Relaxed structures from a DFT study of an O vacancy near the interface of amorphous Al2O3 on bixbyite In2O3(001)

They can include metastable forms and reference structures, such as a clean host or a free molecule. Learned potentials proposed many of the starting structures, and made any amorphous part.

A reaction's end (Al44HIn48O137, charge +1), relaxed in r2SCAN:
230
Lattice="10.1571 0 0 0 10.1571 0 0 0 26.5713" pbc="T T T"
O 1.287 0.916 0.041
O 9.459 3.167 0.008
O 2.03 4.553 0.181
O 3.693 9.095 0.587
In 0.095 4.854 1.047
In 2.703 2.793 1.193
In 7.647 2.813 1.193
In 5.651 4.979 1.193
In 2.502 7.492 1.176
In 7.569 7.667 1.184
In 0.016 9.85 1.275
In 5.085 0.361 1.371
O 9.059 1.271 2.11
O 6.243 8.991 2.141
O 4.17 3.912 2.227
O 1.045 6.328 2.22
O 3.947 6.589 2.421
O 8.758 4.137 2.533
O 6.755 6.263 2.539
O 8.963 8.608 2.544
O 1.557 9.083 2.493
O 3.515 1.253 2.569
O 6.339 1.605 2.612
O 1.321 3.555 2.605
In 7.684 0.083 3.395
In 2.625 5.138 3.37
In 9.908 2.646 3.698
In 5.414 7.621 3.668
In 4.832 2.592 3.801
In 0.387 7.692 3.752
In 2.569 0.084 4.049
In 7.747 5.177 4.104
O 1.269 1.669 4.843
O 6.391 3.602 4.823
O 3.928 8.655 4.756
O 8.675 1.219 4.889
O 3.602 4.055 4.934
O 1.669 6.283 4.912
O 9.035 6.757 4.863
O 6.69 9.105 4.871
O 4.018 1.263 5.302
O 9.159 3.979 5.298
O 6.262 6.367 5.258
O 1.183 9.055 5.275
In 2.626 7.715 6.246
In 7.681 7.728 6.249
In 5.167 9.906 6.228
In 0.086 0.46 6.258
In 2.627 2.647 6.266
In 7.723 2.648 6.26
In 5.175 4.835 6.265
In 0.104 5.529 6.277
O 6.279 1.316 7.19
O 1.23 4.001 7.237
O 4.062 6.39 7.214
O 9.117 9.078 7.191
O 1.665 1.232 7.599
O 6.762 4.09 7.574
O 8.687 6.328 7.582
O 6.359 8.713 7.647
O 3.593 9.157 7.558
O 9.069 1.694 7.67
O 3.984 3.616 7.69
O 1.296 6.769 7.679
In 7.702 0.13 8.421
In 2.655 5.207 8.461
In 0.461 2.669 8.791
In 5.544 2.679 8.797
In 4.824 7.757 8.774
In 9.918 7.766 8.779
In 2.655 0.142 9.121
In 7.737 5.227 9.116
O 3.989 1.716 9.941
O 9.098 3.662 9.88
O 6.396 6.815 9.854
O 1.305 8.742 9.895
O 8.7 9.203 9.95
O 6.772 1.271 9.951
O 1.689 4.106 10.005
O 3.61 6.359 9.985
O 6.346 4.052 10.323
O 4.073 9.139 10.326
O 1.239 1.353 10.37
O 9.175 6.426 10.35
In 5.18 0.525 11.332
In 7.783 2.712 11.284
In 0.136 4.885 11.315
In 5.246 5.611 11.302
In 2.668 7.814 11.308
In 7.715 7.789 11.293
In 0.104 9.99 11.307
In 2.666 2.677 11.357
O 4.126 4.041 12.175
O 6.275 9.137 12.239
O 9.182 1.381 12.375
O 1.232 6.434 12.353
O 6.419 1.822 12.621
O 6.807 6.37 12.624
O 8.765 4.124 12.658
O 4.03 6.891 12.696
O 9.089 8.771 12.655
O 1.684 9.206 12.658
O 1.373 3.662 12.778
O 3.63 1.325 12.853
In 7.675 0.155 13.418
In 2.74 5.281 13.395
In 4.942 2.783 13.83
In 0.414 7.765 13.799
In 9.998 2.749 13.927
In 5.513 7.774 13.935
In 7.916 5.347 14.161
In 2.567 0.096 14.267
O 3.935 4.351 14.829
O 8.96 7.007 14.908
O 6.984 9.002 14.876
O 6.76 3.627 15.043
O 4.169 9.099 15.018
O 1.104 1.466 15.095
O 8.715 1.164 15.186
O 5.836 1.313 15.168
O 2.168 6.332 15.239
O 6.156 6.22 15.278
O 9.405 4.198 15.375
O 1.137 8.951 15.427
Al 7.296 2.064 15.751
Al 8.013 8.117 15.923
Al 0.013 0.227 16.088
Al 4.8 0.233 16.052
Al 6.039 4.77 16.212
O 3.385 1.252 16.302
Al 3.147 5.026 16.289
O 1.697 3.958 16.45
Al 1.774 7.399 16.629
Al 1.947 2.164 16.737
Al 0.138 4.836 16.743
O 9.158 9.101 16.899
O 4.68 4.157 17.158
O 0.244 6.564 17.236
O 7.506 4.915 17.34
O 7.076 7.672 17.344
O 0.652 1.147 17.53
O 7.374 2.156 17.513
O 5.685 10.032 17.503
O 3.104 6.304 17.587
O 1.493 8.611 17.955
Al 9.895 8.138 18.289
Al 8.078 3.55 18.389
O 9.847 4.025 18.376
Al 7.478 6.332 18.36
O 2.465 2.849 18.527
Al 5.925 8.494 18.453
Al 4.182 3.278 18.579
Al 6.594 0.926 18.655
O 4.253 8.277 18.96
O 5.972 6.527 19.223
Al 0.803 0.74 19.252
O 5.073 1.898 19.326
Al 3.885 6.458 19.282
Al 2.625 8.775 19.254
O 8.808 6.966 19.384
Al 1.145 3.623 19.467
O 6.908 9.495 19.529
O 9.815 9.53 19.581
O 6.986 4.024 19.689
O 4.241 4.612 19.734
O 2.496 0.291 19.757
O 7.823 1.541 19.955
O 2.25 7.28 20.093
O 0.351 2.198 20.194
Al 5.923 5.343 20.626
Al 8.322 9.902 20.581
Al 3.976 1.01 20.729
O 1.871 4.724 20.673
Al 6.56 2.641 20.804
O 4.454 6.425 21.196
Al 8.547 6.819 21.177
Al 1.593 6.347 21.416
O 5.684 1.204 21.539
O 3.131 2.388 21.533
Al 3.638 4.168 21.498
Al 9.34 2.307 21.574
O 7.264 5.788 21.738
O 7.967 8.433 21.703
O 5.479 3.944 21.784
O 3.804 9.566 21.835
O 10.035 6.175 21.912
O 9.246 0.569 21.987
O 7.81 3 22.049
Al 4.026 7.797 22.18
O 0.239 3.379 22.572
O 2.406 7.305 22.726
Al 1.909 2.767 22.963
O 1.589 0.92 23.097
Al 6.91 4.208 23.106
O 2.88 4.346 23.121
Al 6.028 1.217 23.212
Al 7.062 8.364 23.229
Al 3.144 0.113 23.321
Al 9.976 4.98 23.326
Al 0.033 0.084 23.402
O 5.323 7.87 23.465
O 7.039 10.043 23.864
O 4.432 1.094 24.004
O 0.209 8.596 23.977
O 6.356 2.685 24.128
O 8.415 4.765 24.085
O 6.023 5.362 24.262
O 0.948 5.787 24.431
O 8.003 7.463 24.381
Al 1.839 7.531 24.477
O 2.765 9.214 24.641
O 9.394 1.059 24.735
O 1.624 2.968 24.754
Al 5.023 6.723 24.847
H 4.948 4.38 24.939
Al 2.47 4.697 24.976
Al 7.564 5.918 25.174
O 3.32 6.474 25.16
Al 5.07 2.208 25.337
Al 7.841 0.398 25.384
Al 9.515 7.854 25.419
O 4.3 3.851 25.476
Al 0.342 2.159 25.626
Al 2.794 0.015 26.138
O 1.031 7.928 26.228
O 6.533 1.213 26.3
O 6.132 6.728 26.293
O 8.596 9.21 26.345
O 3.858 1.475 26.47
O 8.838 6.378 26.484

A reaction's end (Al44HIn48O137, charge +1), relaxed in r2SCAN:
230
Lattice="10.1571 0 0 0 10.1571 0 0 0 26.5713" pbc="T T T"
O 1.377 1.042 0.062
O 1.905 4.411 0.212
O 3.769 9.234 0.572
In 0.064 4.857 1.133
In 2.607 7.554 1.148
In 7.814 2.648 1.25
In 7.631 7.607 1.218
In 0.112 9.78 1.223
In 5.243 0.413 1.303
In 2.688 2.769 1.313
In 5.926 4.741 1.29
O 6.304 8.954 2.104
O 9.218 1.211 2.168
O 4.209 3.953 2.222
O 1.108 6.353 2.183
O 3.612 1.249 2.537
O 3.927 6.693 2.516
O 1.637 9.094 2.493
O 8.803 4.092 2.589
O 6.804 6.216 2.571
O 9.032 8.573 2.551
O 6.42 1.552 2.68
O 1.365 3.591 2.716
In 7.779 0.027 3.413
In 2.688 5.183 3.391
In 5.458 7.623 3.676
In 4.886 2.591 3.805
In 9.971 2.625 3.768
In 0.454 7.681 3.75
In 2.64 0.074 4.044
In 7.796 5.163 4.158
O 6.436 3.591 4.838
O 3.983 8.666 4.794
O 8.723 1.196 4.92
O 1.336 1.636 4.863
O 3.654 4.051 4.94
O 1.704 6.282 4.931
O 9.086 6.748 4.874
O 6.739 9.082 4.87
O 4.069 1.264 5.295
O 9.197 3.961 5.344
O 6.3 6.36 5.276
O 1.23 9.045 5.273
In 5.204 9.896 6.234
In 0.135 0.433 6.279
In 2.672 2.638 6.273
In 7.754 2.625 6.282
In 5.207 4.83 6.279
In 0.144 5.525 6.295
In 2.661 7.715 6.261
In 7.72 7.715 6.261
O 6.306 1.301 7.205
O 1.268 3.989 7.24
O 4.089 6.382 7.224
O 9.152 9.061 7.205
O 1.7 1.227 7.61
O 6.786 4.072 7.585
O 8.714 6.311 7.593
O 3.623 9.156 7.573
O 9.1 1.669 7.688
O 4.013 3.607 7.701
O 1.325 6.764 7.694
O 6.389 8.701 7.653
In 7.727 0.116 8.436
In 2.68 5.195 8.47
In 0.484 2.66 8.796
In 5.561 2.662 8.81
In 9.938 7.748 8.794
In 4.845 7.752 8.783
In 2.673 0.13 9.134
In 7.752 5.212 9.124
O 9.107 3.641 9.883
O 6.409 6.799 9.856
O 1.317 8.734 9.903
O 6.782 1.251 9.968
O 4.002 1.703 9.95
O 1.703 4.095 10.007
O 3.623 6.351 9.99
O 8.714 9.186 9.96
O 6.356 4.037 10.328
O 4.085 9.125 10.339
O 1.248 1.339 10.378
O 9.18 6.412 10.358
In 5.183 0.513 11.348
In 7.78 2.695 11.294
In 0.134 4.863 11.314
In 5.248 5.592 11.303
In 2.673 7.803 11.313
In 7.719 7.777 11.298
In 0.112 9.98 11.318
In 2.672 2.66 11.364
O 4.133 4.019 12.172
O 6.277 9.122 12.248
O 1.225 6.421 12.345
O 9.178 1.365 12.381
O 6.797 6.361 12.621
O 6.418 1.806 12.653
O 8.748 4.112 12.652
O 4.028 6.873 12.696
O 9.088 8.762 12.659
O 1.682 9.183 12.668
O 1.357 3.644 12.766
O 3.629 1.298 12.859
In 7.675 0.137 13.428
In 2.731 5.265 13.37
In 0.403 7.74 13.801
In 4.925 2.747 13.861
In 9.981 2.738 13.922
In 5.506 7.764 13.937
In 7.883 5.33 14.152
In 2.568 0.066 14.278
O 3.846 4.282 14.806
O 8.92 7.003 14.888
O 6.967 8.999 14.892
O 4.157 9.056 15.033
O 1.082 1.435 15.068
O 6.732 3.603 15.08
O 8.693 1.156 15.198
O 5.809 1.278 15.23
O 2.155 6.319 15.223
O 6.118 6.192 15.266
O 9.351 4.189 15.351
O 1.117 8.926 15.434
Al 7.27 2.037 15.78
Al 8.001 8.113 15.937
Al 4.78 0.169 16.097
Al 10.148 0.212 16.075
Al 6.034 4.772 16.236
O 3.356 1.206 16.279
Al 3.08 4.979 16.263
O 1.628 3.917 16.409
Al 1.72 7.371 16.619
Al 1.924 2.133 16.696
Al 0.091 4.829 16.705
O 9.15 9.097 16.908
O 4.644 4.133 17.103
O 0.169 6.56 17.181
O 7.057 7.667 17.349
O 7.46 4.917 17.392
O 0.627 1.14 17.506
O 7.345 2.106 17.556
O 2.901 6.185 17.615
O 5.578 9.951 17.603
O 1.511 8.563 17.979
O 9.793 4.008 18.321
Al 9.919 8.159 18.304
Al 8.036 3.531 18.398
Al 7.589 6.375 18.366
O 2.462 2.821 18.464
Al 4.178 3.24 18.522
Al 5.877 8.366 18.576
Al 6.551 0.872 18.687
O 4.172 8.06 19.023
Al 0.787 0.766 19.23
Al 1.115 3.629 19.35
Al 2.609 8.773 19.327
O 5.07 1.898 19.361
Al 3.382 6.282 19.368
O 6.229 6.661 19.398
O 8.931 6.983 19.384
O 4.329 4.604 19.626
O 6.888 9.486 19.575
O 9.806 9.567 19.57
O 2.489 0.333 19.694
O 6.986 3.962 19.741
O 7.818 1.548 20.058
O 0.322 2.231 20.163
O 1.941 4.902 20.276
O 2.094 7.374 20.263
Al 5.905 5.357 20.532
Al 8.326 9.853 20.604
Al 3.915 1.051 20.726
Al 6.454 2.612 20.849
O 4.245 6.279 21.19
Al 8.631 6.818 21.158
Al 3.632 4.299 21.379
Al 9.155 2.271 21.479
O 3.077 2.522 21.455
O 5.596 1.208 21.609
O 7.343 5.725 21.645
Al 1.696 6.238 21.622
O 8.049 8.4 21.728
O 3.676 9.606 21.745
O 5.432 3.983 21.791
O 10.081 6.148 21.947
O 9.19 0.56 21.993
Al 4.03 7.812 22.126
O 7.617 2.872 22.233
O 0.059 3.4 22.451
Al 1.748 2.853 22.743
O 2.439 4.669 22.722
O 2.454 7.39 22.846
Al 6.987 4.453 22.906
O 1.505 0.987 22.965
Al 3.022 0.145 23.217
O 5.378 7.996 23.17
Al 7.043 8.377 23.218
Al 5.97 1.211 23.295
Al 9.957 4.986 23.329
Al 0.018 0.095 23.37
O 4.202 1.325 23.793
O 7.034 10.082 23.933
O 0.231 8.62 23.991
O 8.398 4.774 24.068
O 6.078 5.44 24.06
O 7.991 7.492 24.411
O 6.176 2.562 24.537
O 0.793 5.882 24.539
Al 1.88 7.715 24.535
O 1.602 3.07 24.573
O 2.746 9.382 24.651
O 9.474 1.039 24.76
Al 4.42 2.606 25
O 3.992 4.261 25.145
Al 2.221 4.83 25.082
Al 4.775 5.909 25.1
Al 7.495 5.936 25.132
Al 7.997 0.253 25.418
H 6.622 2.174 25.363
O 3.16 6.594 25.363
Al 9.564 7.746 25.4
Al 0.401 2.217 25.601
Al 2.874 0.152 26.137
O 6.05 6.326 26.343
O 1.041 8.043 26.287
O 3.929 1.65 26.389
O 8.696 9.092 26.371
O 6.941 1.128 26.489
O 8.809 6.338 26.489
O 9.496 3.184 26.567

A reaction's end (Al44HIn48O137, charge +1), relaxed in r2SCAN:
230
Lattice="10.1571 0 0 0 10.1571 0 0 0 26.5713" pbc="T T T"
O 1.415 1.111 0.022
O 9.505 3.211 0.003
O 1.933 4.498 0.24
O 3.77 9.341 0.537
H 6.53 3.947 0.589
In 0.05 4.913 1.101
In 2.601 7.63 1.053
In 7.832 2.629 1.19
In 7.604 7.708 1.157
In 0.13 9.8 1.151
In 5.249 0.502 1.28
In 2.656 2.788 1.268
In 5.384 5.325 1.285
O 9.248 1.221 2.144
O 6.287 9.034 2.129
O 4.179 3.961 2.216
O 1.146 6.394 2.168
O 4.002 6.678 2.357
O 3.612 1.305 2.537
O 8.722 4.102 2.512
O 6.79 6.296 2.532
O 9.03 8.615 2.506
O 1.651 9.121 2.46
O 6.447 1.67 2.655
O 1.325 3.62 2.684
In 7.782 0.078 3.379
In 2.634 5.199 3.366
In 9.947 2.648 3.732
In 0.444 7.729 3.712
In 5.493 7.709 3.686
In 4.884 2.63 3.795
In 2.63 0.115 4.014
In 7.77 5.191 4.096
O 1.326 1.675 4.842
O 6.419 3.639 4.835
O 9.075 6.775 4.831
O 3.97 8.681 4.752
O 8.713 1.235 4.899
O 3.637 4.093 4.912
O 1.702 6.324 4.9
O 6.749 9.142 4.869
O 6.295 6.4 5.245
O 1.226 9.081 5.246
O 4.065 1.29 5.282
O 9.184 4.001 5.288
In 2.652 7.748 6.245
In 7.725 7.744 6.245
In 5.2 9.932 6.232
In 0.131 0.467 6.259
In 2.663 2.668 6.255
In 7.751 2.665 6.264
In 5.201 4.866 6.265
In 0.132 5.554 6.264
O 6.308 1.334 7.192
O 1.253 4.018 7.218
O 4.082 6.412 7.206
O 9.155 9.089 7.189
O 1.698 1.252 7.595
O 6.781 4.104 7.571
O 8.71 6.333 7.571
O 6.386 8.725 7.637
O 3.621 9.181 7.553
O 9.097 1.701 7.663
O 4.008 3.635 7.678
O 1.317 6.788 7.666
In 7.73 0.141 8.425
In 2.67 5.219 8.456
In 0.482 2.68 8.787
In 5.555 2.685 8.8
In 4.845 7.771 8.774
In 9.935 7.767 8.784
In 2.667 0.148 9.126
In 7.753 5.229 9.116
O 6.407 6.814 9.846
O 4 1.718 9.937
O 9.103 3.653 9.875
O 1.318 8.745 9.895
O 8.712 9.2 9.948
O 6.778 1.268 9.954
O 1.7 4.109 9.993
O 3.621 6.367 9.974
O 6.355 4.051 10.316
O 9.181 6.423 10.343
O 4.081 9.139 10.326
O 1.242 1.35 10.367
In 5.182 0.523 11.344
In 7.778 2.703 11.292
In 0.132 4.872 11.312
In 5.244 5.6 11.296
In 2.672 7.812 11.313
In 7.718 7.786 11.294
In 0.11 9.988 11.319
In 2.671 2.669 11.36
O 4.13 4.027 12.168
O 6.276 9.128 12.244
O 1.226 6.426 12.342
O 9.172 1.367 12.381
O 6.415 1.811 12.643
O 8.749 4.114 12.646
O 6.799 6.362 12.613
O 4.026 6.874 12.689
O 9.088 8.763 12.654
O 1.679 9.188 12.668
O 3.624 1.3 12.849
O 1.352 3.646 12.758
In 7.668 0.133 13.439
In 2.728 5.267 13.377
In 0.401 7.741 13.806
In 4.922 2.744 13.862
In 9.987 2.73 13.925
In 5.511 7.753 13.937
In 7.883 5.323 14.152
In 2.57 0.065 14.286
O 3.829 4.264 14.808
O 8.924 6.992 14.888
O 6.975 8.975 14.899
O 4.162 9.046 15.016
O 1.078 1.424 15.08
O 6.727 3.593 15.078
O 8.694 1.14 15.202
O 5.817 1.257 15.207
O 2.145 6.304 15.235
O 9.354 4.177 15.347
O 6.12 6.175 15.262
O 1.117 8.912 15.446
Al 7.269 2.026 15.775
Al 8.002 8.088 15.955
Al 4.794 0.15 16.088
Al 10.149 0.19 16.092
O 3.364 1.184 16.264
Al 6.048 4.763 16.25
Al 3.076 4.963 16.274
O 1.625 3.896 16.424
Al 1.704 7.345 16.642
Al 1.935 2.111 16.711
Al 0.081 4.803 16.718
O 9.147 9.078 16.926
O 4.649 4.129 17.111
O 0.152 6.535 17.202
O 7.478 4.897 17.392
O 7.071 7.621 17.37
O 0.652 1.099 17.524
O 7.329 2.094 17.543
O 2.897 6.168 17.627
O 5.596 9.924 17.588
O 1.493 8.538 18.006
O 9.794 3.967 18.324
Al 9.897 8.132 18.34
Al 8.035 3.499 18.405
Al 7.593 6.333 18.409
O 2.48 2.794 18.469
Al 4.191 3.24 18.539
Al 5.888 8.336 18.579
Al 6.556 0.849 18.685
O 4.18 8.035 18.997
Al 0.795 0.714 19.252
Al 2.619 8.734 19.328
O 5.065 1.875 19.355
Al 1.124 3.599 19.35
Al 3.428 6.272 19.376
O 6.234 6.634 19.436
O 8.921 6.959 19.438
O 4.319 4.604 19.648
O 6.866 9.458 19.584
O 9.788 9.535 19.601
O 6.983 3.962 19.729
O 2.503 0.28 19.756
O 7.808 1.512 20.012
O 0.344 2.192 20.159
O 1.921 4.869 20.288
O 2.136 7.341 20.282
Al 5.949 5.346 20.62
Al 8.288 9.835 20.628
Al 3.953 1.037 20.738
Al 6.491 2.605 20.844
O 4.302 6.298 21.231
Al 8.577 6.785 21.228
Al 3.658 4.263 21.39
Al 9.219 2.263 21.477
O 3.094 2.487 21.485
O 5.611 1.206 21.618
Al 1.68 6.201 21.619
O 5.436 3.947 21.787
O 7.335 5.672 21.755
O 7.916 8.378 21.771
O 3.776 9.572 21.842
O 9.19 0.541 21.992
O 10.072 6.151 21.981
O 7.708 2.879 22.14
Al 4.001 7.775 22.204
O 0.104 3.404 22.442
O 2.474 4.674 22.715
Al 1.779 2.875 22.775
O 2.42 7.368 22.86
O 1.506 1.009 22.996
Al 6.949 4.221 23.098
Al 3.041 0.193 23.245
Al 5.941 1.262 23.318
Al 6.954 8.313 23.297
Al 0.01 0.114 23.383
Al 9.97 4.973 23.358
O 5.246 7.745 23.493
O 4.203 1.339 23.912
O 0.21 8.637 23.984
O 6.921 10.039 23.953
O 6.226 2.748 24.228
O 8.457 4.694 24.152
O 6.156 5.402 24.154
O 8.001 7.455 24.406
Al 1.833 7.745 24.529
O 1.577 3.144 24.59
O 0.825 5.913 24.552
O 2.71 9.409 24.654
O 9.435 1.069 24.756
Al 4.835 6.284 24.86
Al 4.632 2.775 24.997
O 4.042 4.413 25.143
Al 2.278 4.881 25.106
Al 7.549 5.896 25.155
Al 7.905 0.341 25.397
O 3.159 6.725 25.413
Al 9.524 7.791 25.387
Al 0.381 2.254 25.567
Al 2.959 0.294 26.056
O 6.039 6.591 26.291
O 0.965 8.1 26.304
O 8.638 9.142 26.322
O 3.997 1.803 26.39
O 8.809 6.356 26.512
O 6.896 1.125 26.558

A reaction's end (Al44HIn48O137, charge +1), relaxed in r2SCAN:
230
Lattice="10.1571 0 0 0 10.1571 0 0 0 26.5713" pbc="T T T"
O 1.391 1.101 0.03
O 9.5 3.217 0.006
O 1.927 4.464 0.215
O 3.751 9.312 0.539
In 0.078 4.906 1.121
In 2.624 7.588 1.093
In 5.851 4.849 1.214
In 7.59 7.646 1.174
In 0.119 9.809 1.189
In 2.686 2.814 1.29
In 7.803 2.761 1.255
In 5.171 0.451 1.354
O 9.194 1.247 2.124
O 6.292 9.013 2.09
O 4.208 3.992 2.212
O 1.133 6.394 2.168
O 3.582 1.302 2.549
O 3.946 6.729 2.47
O 9.024 8.603 2.508
O 1.639 9.132 2.476
O 6.411 1.608 2.632
O 8.815 4.145 2.586
O 6.792 6.256 2.55
O 1.365 3.626 2.705
In 7.78 0.063 3.379
In 2.691 5.229 3.37
In 0.45 7.717 3.72
In 5.459 7.657 3.664
In 4.879 2.642 3.797
In 9.971 2.657 3.751
In 2.625 0.103 4.043
In 7.787 5.203 4.139
O 6.436 3.622 4.827
O 3.98 8.695 4.78
O 6.741 9.118 4.849
O 8.72 1.228 4.894
O 1.329 1.669 4.859
O 3.65 4.091 4.931
O 1.702 6.317 4.914
O 9.085 6.784 4.855
O 4.07 1.296 5.283
O 9.191 3.993 5.329
O 6.296 6.392 5.266
O 1.222 9.073 5.262
In 7.721 7.746 6.247
In 5.203 9.924 6.223
In 0.129 0.461 6.268
In 2.67 2.667 6.265
In 7.754 2.654 6.269
In 5.207 4.859 6.274
In 0.143 5.553 6.278
In 2.657 7.741 6.251
O 6.309 1.325 7.195
O 1.263 4.014 7.232
O 4.085 6.407 7.217
O 9.152 9.086 7.199
O 1.7 1.249 7.602
O 6.784 4.094 7.576
O 8.712 6.334 7.581
O 6.387 8.724 7.64
O 3.623 9.178 7.564
O 9.098 1.694 7.673
O 4.013 3.63 7.693
O 1.323 6.787 7.683
In 7.728 0.136 8.43
In 2.675 5.216 8.464
In 0.485 2.677 8.79
In 5.559 2.679 8.803
In 4.847 7.77 8.776
In 9.935 7.765 8.788
In 2.67 0.144 9.129
In 7.755 5.227 9.116
O 4.003 1.714 9.945
O 9.106 3.651 9.88
O 6.408 6.812 9.851
O 1.317 8.744 9.902
O 6.78 1.264 9.962
O 1.704 4.107 10.003
O 3.624 6.364 9.983
O 8.712 9.199 9.955
O 6.359 4.048 10.322
O 4.084 9.136 10.334
O 1.245 1.349 10.374
O 9.181 6.421 10.351
In 5.185 0.52 11.346
In 7.78 2.701 11.293
In 0.134 4.87 11.313
In 5.247 5.599 11.297
In 2.674 7.81 11.312
In 7.719 7.784 11.295
In 0.112 9.986 11.319
In 2.673 2.667 11.362
O 4.135 4.023 12.171
O 6.278 9.126 12.249
O 1.228 6.424 12.343
O 9.176 1.366 12.385
O 6.8 6.361 12.618
O 6.42 1.809 12.65
O 8.752 4.113 12.652
O 4.028 6.874 12.694
O 9.089 8.763 12.659
O 1.681 9.185 12.671
O 1.357 3.644 12.765
O 3.628 1.299 12.857
In 7.673 0.133 13.438
In 2.732 5.265 13.371
In 0.402 7.738 13.801
In 4.926 2.743 13.863
In 9.988 2.731 13.925
In 5.513 7.755 13.936
In 7.885 5.324 14.152
In 2.573 0.061 14.283
O 3.842 4.272 14.808
O 8.925 6.994 14.891
O 6.973 8.983 14.902
O 4.162 9.043 15.024
O 1.081 1.422 15.079
O 6.732 3.594 15.085
O 8.697 1.141 15.207
O 5.818 1.263 15.222
O 2.141 6.301 15.229
O 6.125 6.181 15.268
O 9.353 4.177 15.353
O 1.119 8.91 15.445
Al 7.274 2.028 15.781
Al 8.002 8.092 15.951
Al 4.794 0.15 16.091
Al 10.151 0.192 16.088
Al 6.042 4.765 16.246
O 3.365 1.184 16.27
Al 3.076 4.962 16.266
O 1.628 3.894 16.421
Al 1.709 7.353 16.628
Al 1.935 2.109 16.705
Al 0.09 4.809 16.712
O 9.151 9.078 16.924
O 4.648 4.126 17.11
O 0.158 6.541 17.198
O 7.464 4.9 17.404
O 7.067 7.633 17.367
O 0.651 1.101 17.522
O 7.342 2.092 17.556
O 2.892 6.165 17.616
O 5.586 9.928 17.6
O 1.506 8.543 17.998
O 9.796 3.977 18.322
Al 9.913 8.135 18.328
Al 8.039 3.509 18.405
Al 7.601 6.347 18.396
O 2.481 2.79 18.467
Al 4.19 3.233 18.534
Al 5.885 8.338 18.582
Al 6.558 0.851 18.685
O 4.182 8.016 19.002
Al 0.8 0.718 19.248
Al 1.124 3.599 19.343
Al 2.631 8.736 19.326
O 5.079 1.881 19.361
Al 3.376 6.247 19.371
O 6.257 6.645 19.444
O 8.935 6.961 19.423
O 4.34 4.598 19.642
O 6.876 9.466 19.581
O 9.796 9.535 19.596
O 2.509 0.285 19.748
O 7.002 3.949 19.754
O 7.82 1.52 20.049
O 0.338 2.193 20.155
O 1.94 4.9 20.235
O 2.121 7.356 20.279
Al 5.933 5.339 20.584
Al 8.299 9.82 20.625
Al 3.947 1.036 20.735
Al 6.471 2.594 20.853
O 4.283 6.273 21.232
Al 8.599 6.789 21.202
Al 3.658 4.278 21.388
Al 9.175 2.242 21.463
O 3.09 2.508 21.452
O 5.601 1.198 21.619
Al 1.686 6.214 21.614
O 7.347 5.67 21.717
O 5.441 3.949 21.804
O 7.931 8.362 21.759
O 3.777 9.555 21.822
O 9.189 0.524 21.99
O 10.079 6.145 21.963
O 7.647 2.824 22.221
Al 4.015 7.76 22.211
O 0.072 3.393 22.412
Al 1.755 2.861 22.734
O 2.423 4.677 22.673
O 1.516 0.993 22.943
O 2.425 7.373 22.861
Al 7.015 4.337 22.998
Al 3.04 0.171 23.222
Al 5.959 1.265 23.315
Al 10.001 4.968 23.34
Al 6.963 8.292 23.285
Al 0.039 0.097 23.356
O 5.273 7.732 23.467
O 4.176 1.365 23.823
O 6.946 10.025 23.929
O 0.215 8.63 23.988
O 8.47 4.717 24.109
O 6.16 5.359 24.138
O 8.008 7.451 24.412
O 6.211 2.592 24.477
O 0.819 5.917 24.547
Al 1.855 7.742 24.542
O 1.564 3.133 24.555
O 2.72 9.413 24.646
O 9.475 1.059 24.727
Al 4.834 6.179 24.923
Al 4.511 2.733 24.961
O 4.007 4.388 25.058
Al 2.259 4.886 25.099
Al 7.551 5.885 25.16
Al 8.006 0.25 25.329
O 3.165 6.694 25.403
Al 9.553 7.755 25.401
Al 0.384 2.261 25.58
H 6.604 1.862 25.71
Al 2.907 0.256 26.083
O 6.075 6.471 26.308
O 1 8.09 26.299
O 8.655 9.121 26.34
O 6.948 1.177 26.411
O 3.974 1.753 26.375
O 8.832 6.346 26.507
